Relaxed structures: P63/mmc K3P(10-10) on Cmcm Ta3N5(110)

1 cell of K3P(10-10) on 1 of Ta3N5(110), with [1-210] along [1-10]; the film is strained by +3.1% and −3.0% in the plane and +0.5% along its normal. The learned potential PET-MAD placed the film on the substrate, for up to three pairs of terminations. DFT then relaxed up to 6 Å on each side of the interface, with the rest of the substrate held and the rest of the film rigid, and the same atoms of each slab alone.

The interface (30 K, 70 N, 10 P and 42 Ta atoms), relaxed in r2SCAN+rVV10:
152
Lattice="5.4743 0 0 0 10.272 0 0 0 64" pbc="T T F"
N 0.017 5.902 7.295
N 0.022 9.509 7.297
N 0.725 2.568 7.599
Ta 0.86 7.705 7.831
Ta 1.366 0.642 8.016
Ta 1.364 4.5 8.016
N 2.422 6.398 8.138
N 2.427 9.009 8.134
N 3.302 1.212 8.498
N 3.303 3.927 8.493
Ta 4.069 5.758 8.774
Ta 4.071 9.65 8.776
Ta 4.644 2.568 9.051
N 5.16 7.705 9.322
N 0.367 0.751 9.585
N 0.366 4.384 9.584
N 3.914 5.898 10.889
N 3.913 9.512 10.889
N 4.569 2.568 11.145
Ta 4.955 7.702 11.348
Ta 0.092 0.607 11.576
Ta 0.092 4.526 11.576
N 0.919 6.36 11.93
N 0.922 9.046 11.93
N 1.83 1.224 12.197
N 1.83 3.912 12.197
Ta 2.659 5.753 12.511
Ta 2.659 9.655 12.511
Ta 3.265 2.568 12.74
N 3.649 7.704 12.885
N 4.333 0.757 13.143
N 4.333 4.379 13.143
N 2.53 5.893 14.532
N 2.53 9.515 14.532
N 3.214 2.568 14.791
Ta 3.597 7.704 14.936
Ta 4.203 0.617 15.165
Ta 4.203 4.519 15.165
N 5.033 6.36 15.479
N 5.033 9.048 15.479
N 0.459 1.224 15.82
N 0.459 3.912 15.82
Ta 1.289 5.753 16.134
Ta 1.289 9.655 16.134
Ta 1.895 2.568 16.363
N 2.278 7.704 16.508
N 2.962 0.757 16.767
N 2.962 4.379 16.767
N 1.159 5.893 18.156
N 1.159 9.515 18.156
N 1.843 2.568 18.415
Ta 2.226 7.704 18.56
Ta 2.832 0.617 18.789
Ta 2.832 4.519 18.789
N 3.662 6.36 19.103
N 3.662 9.048 19.103
N 4.563 1.224 19.444
N 4.563 3.912 19.444
Ta 5.392 5.753 19.757
Ta 5.392 9.655 19.757
Ta 0.524 2.568 19.986
N 0.907 7.704 20.132
N 1.591 0.757 20.39
N 1.591 4.379 20.39
N 5.263 5.893 21.779
N 5.263 9.515 21.779
N 0.472 2.568 22.038
Ta 0.856 7.704 22.183
Ta 1.462 0.617 22.412
Ta 1.462 4.519 22.412
N 2.291 6.36 22.726
N 2.291 9.048 22.726
N 3.192 1.224 23.067
N 3.192 3.912 23.067
Ta 4.021 5.753 23.381
Ta 4.021 9.655 23.381
Ta 4.627 2.568 23.61
N 5.011 7.704 23.755
N 0.221 0.757 24.014
N 0.221 4.379 24.014
N 3.892 5.893 25.403
N 3.892 9.515 25.403
N 4.576 2.568 25.661
Ta 4.959 7.704 25.806
Ta 0.091 0.617 26.036
Ta 0.091 4.519 26.036
N 0.925 6.357 26.308
N 0.925 9.052 26.307
N 1.82 1.237 26.683
N 1.82 3.899 26.683
Ta 2.646 5.71 26.941
Ta 2.647 9.699 26.938
Ta 3.29 2.566 27.311
N 3.665 7.702 27.39
N 4.32 0.765 27.672
N 4.322 4.372 27.669
N 2.4 5.883 28.931
N 2.396 9.519 28.928
N 3.137 2.571 29.377
Ta 3.604 7.709 29.405
Ta 4.127 0.64 29.766
Ta 4.136 4.495 29.753
N 4.931 9.056 29.997
N 4.917 6.353 30.062
N 0.316 1.232 30.545
N 0.335 3.904 30.527
Ta 1.395 5.768 30.494
Ta 1.374 9.614 30.478
N 2.073 7.706 30.966
Ta 1.804 2.56 31.081
N 2.773 0.621 31.261
N 2.804 4.527 31.264
K 4.475 2.546 32.63
K 4.037 6.819 32.739
P 1.741 2.601 33.652
K 2.284 9.545 33.794
K 0.104 4.971 35.22
P 5.113 8.157 35.484
K 5.043 1.057 35.578
K 2.389 2.865 36.94
K 2.393 7.844 36.973
K 5.123 6.197 38.646
K 5.122 9.675 38.647
P 5.123 2.798 38.698
P 2.385 7.936 40.24
K 2.385 1.057 40.291
K 2.387 4.542 40.292
K 5.123 2.799 41.942
K 5.123 7.936 41.907
P 2.386 2.798 43.609
K 2.386 6.197 43.557
K 2.385 9.675 43.558
K 5.122 1.057 45.202
K 5.124 4.542 45.203
P 5.122 7.936 45.151
K 2.385 7.936 46.818
K 2.386 2.799 46.853
P 5.123 2.798 48.52
K 5.123 6.197 48.469
K 5.122 9.675 48.469
K 2.385 1.057 50.114
K 2.387 4.542 50.115
P 2.385 7.936 50.063
K 5.121 7.93 51.666
K 5.12 2.798 51.883
K 2.379 6.193 53.38
K 2.372 9.675 53.38
P 2.38 2.794 53.617
P 5.111 7.931 54.879
K 5.114 1.015 55.157
K 5.123 4.586 55.167
K 2.386 7.94 56.717

The strained slab of P63/mmc K3P(10-10) alone (30 K and 10 P atoms), relaxed in r2SCAN+rVV10:
40
Lattice="5.4743 0 0 0 10.272 0 0 0 38.4" pbc="T T F"
K 5.112 2.76 6.869
K 2.403 6.095 8.371
K 2.371 9.68 8.375
P 2.361 2.752 8.684
P 5.125 7.891 9.923
K 5.104 0.997 10.191
K 5.129 4.505 10.209
K 2.391 7.898 11.655
K 2.383 2.76 11.89
P 5.126 2.781 13.512
K 5.126 6.18 13.461
K 5.125 9.658 13.461
K 2.387 1.04 15.106
K 2.39 4.525 15.107
P 2.388 7.919 15.055
K 5.125 7.919 16.722
K 5.126 2.782 16.757
P 2.389 2.781 18.424
K 2.389 6.18 18.372
K 2.388 9.658 18.373
K 5.125 1.04 20.017
K 5.127 4.525 20.018
P 5.125 7.919 19.966
K 2.388 7.919 21.633
K 2.389 2.782 21.668
P 5.126 2.781 23.335
K 5.126 6.18 23.284
K 5.125 9.658 23.284
K 2.387 1.04 24.928
K 2.39 4.525 24.93
P 2.388 7.919 24.878
K 5.124 7.912 26.481
K 5.123 2.78 26.698
K 2.382 6.176 28.195
K 2.375 9.658 28.195
P 2.383 2.776 28.432
P 5.113 7.913 29.694
K 5.117 0.998 29.972
K 5.126 4.569 29.982
K 2.389 7.923 31.531
